Relaxed surfaces of NaPt2Al (P4/mmm)

Miller indices refer to the conventional cell with roughly a = 2.9 Å, c = 7.6 Å. A slab's termination, or an adsorbate's site, needn't be the most stable one. Unless it was free, the lattice is the bulk crystal's, which may come from another functional.

A (001) slab (4 Al, 4 Na and 8 Pt atoms), relaxed in r2SCAN+rVV10:
16
Lattice="4.0677 0 0 0 4.0677 0 0 0 30.2014" pbc="T T F"
Na 0 0 7.591
Pt 2.034 0 9.698
Pt 0 2.034 9.698
Al 2.034 2.034 11.243
Al 0 0 11.26
Pt 2.034 0 12.822
Pt 0 2.034 12.822
Na 0 0 15.102
Na 2.034 2.034 15.099
Pt 2.034 0 17.379
Pt 0 2.034 17.379
Al 2.034 2.034 18.941
Al 0 0 18.958
Pt 2.034 0 20.503
Pt 0 2.034 20.503
Na 2.034 2.034 22.611

A (001) slab (2 Al, 2 Na and 4 Pt atoms), relaxed in r2SCAN+rVV10 with the first 3 atoms held:
8
Lattice="2.8763 0 0 0 2.8763 0 0 0 27.9213" pbc="T T F"
Na 0 0 12.821
Pt 1.438 1.438 15.101
Al 0 0 16.666
Pt 1.438 1.438 7.419
Al 0 0 8.953
Pt 1.438 1.438 10.556
Pt 1.438 1.438 18.243
Na 0 0 20.38
